Relaxed surfaces of Y4CN (Imma)

Miller indices refer to the conventional cell with roughly a = 7.2 Å, b = 7.2 Å, c = 10.1 Å. A slab's termination, or an adsorbate's site, needn't be the most stable one. Unless it was free, the lattice is the bulk crystal's, which may come from another functional.

A (101) slab with CY4 beyond the crystal's formula (C4N3Y16), relaxed in r2SCAN:
23
Lattice="7.184 0 0 -3.5527 6.2441 0 0 0 24.0079" pbc="T T F"
Y 5.363 0.933 7.734
Y 1.809 1.037 7.729
Y 0.104 4.244 7.734
Y 3.523 4.218 7.666
C 0.003 0.002 9.044
C 1.815 3.119 9.044
N 3.584 0.005 9.088
Y 1.826 5.205 10.429
Y 0.125 2.016 10.512
Y 3.487 1.996 10.505
Y -1.748 5.348 10.505
N 1.805 1.039 12.004
Y 0.123 0.083 13.503
Y 3.484 0.063 13.496
Y 1.804 2.975 13.503
Y -1.77 3.118 13.579
N 0.025 2.074 14.919
C 3.607 2.077 14.964
C -1.759 5.204 14.964
Y 1.8 1.042 16.279
Y 5.431 1.146 16.274
Y -0.048 4.079 16.274
Y 3.717 4.105 16.342

A (101) slab with Y8 beyond the crystal's formula (C6N6Y32), relaxed in r2SCAN:
44
Lattice="7.184 0 0 -0.0786 12.4881 0 0 0 24.0079" pbc="T T F"
Y 5.417 1.228 7.599
Y 1.799 1.299 7.681
Y -0.016 4.08 7.69
Y 3.569 4.197 7.722
Y 1.839 7.36 7.689
Y 7.11 10.337 7.739
Y 5.265 7.398 7.758
Y 3.545 10.361 7.793
C 5.353 3.144 9.076
N 1.811 3.153 9.109
C 3.549 6.268 9.052
C 1.722 9.375 9.067
N 5.336 9.365 9.111
Y -0.006 2.177 10.394
Y 3.541 8.337 10.448
Y 3.573 2.228 10.494
Y 1.888 5.136 10.503
Y 5.245 5.16 10.522
Y 7.114 8.458 10.546
Y 5.397 11.316 10.525
Y 1.648 11.36 10.523
N 3.564 4.162 12.004
N 7.116 10.406 12.004
Y 1.883 3.163 13.485
Y 5.24 3.187 13.505
Y 3.554 6.096 13.513
Y 1.652 9.495 13.483
Y 5.401 9.451 13.485
Y -0.065 12.353 13.462
Y 7.134 6.146 13.614
Y 3.508 12.474 13.56
C 1.774 5.179 14.932
N 5.317 5.17 14.899
N 1.713 11.446 14.897
C 5.327 11.436 14.941
C 3.578 2.055 14.956
Y 3.504 10.45 16.215
Y 1.863 0.925 16.25
Y 5.289 0.963 16.319
Y 3.559 4.126 16.286
Y 7.143 4.244 16.318
Y 5.328 7.024 16.327
Y -0.061 10.474 16.269
Y 1.71 7.095 16.409

A (101) slab with C4Y16 beyond the crystal's formula (C8N4Y32), relaxed in r2SCAN:
44
Lattice="7.184 0 0 -0.0786 12.4881 0 0 0 24.0079" pbc="T T F"
Y 1.614 0.93 7.604
Y 6.965 4.09 7.596
Y 5.394 1.072 7.667
Y 3.576 4.206 7.695
Y 1.791 7.29 7.724
Y 5.212 7.344 7.697
Y 3.514 10.25 7.7
Y 7.079 10.359 7.711
C 7.081 12.448 9.035
C 5.337 3.132 9.067
C 3.541 6.229 9.088
C 1.702 9.346 9.057
N 5.303 9.347 9.071
Y 7.102 2.034 10.393
Y 3.532 8.325 10.421
Y 5.271 5.131 10.504
Y 7.077 8.461 10.491
Y 5.392 11.333 10.476
Y 1.586 11.383 10.504
Y 3.627 2.195 10.577
Y 1.901 5.195 10.579
N 3.59 4.164 12.022
N 7.09 10.403 11.986
Y 1.595 9.372 13.429
Y 7.053 12.372 13.431
Y 1.91 3.184 13.504
Y 5.288 3.234 13.532
Y 3.604 6.106 13.517
Y 5.409 9.437 13.504
Y 3.657 0.045 13.615
Y -0.035 6.242 13.587
N 5.378 5.22 14.937
C -0.045 8.338 14.92
C 5.343 11.435 14.941
C 3.6 2.119 14.973
C 1.794 5.221 14.951
Y 5.365 1.007 16.341
Y 3.602 4.208 16.297
Y -0.017 4.317 16.308
Y 5.468 7.223 16.311
Y 1.705 7.278 16.284
Y 7.104 10.361 16.313
Y 1.961 1.149 16.404
Y 3.715 10.477 16.412
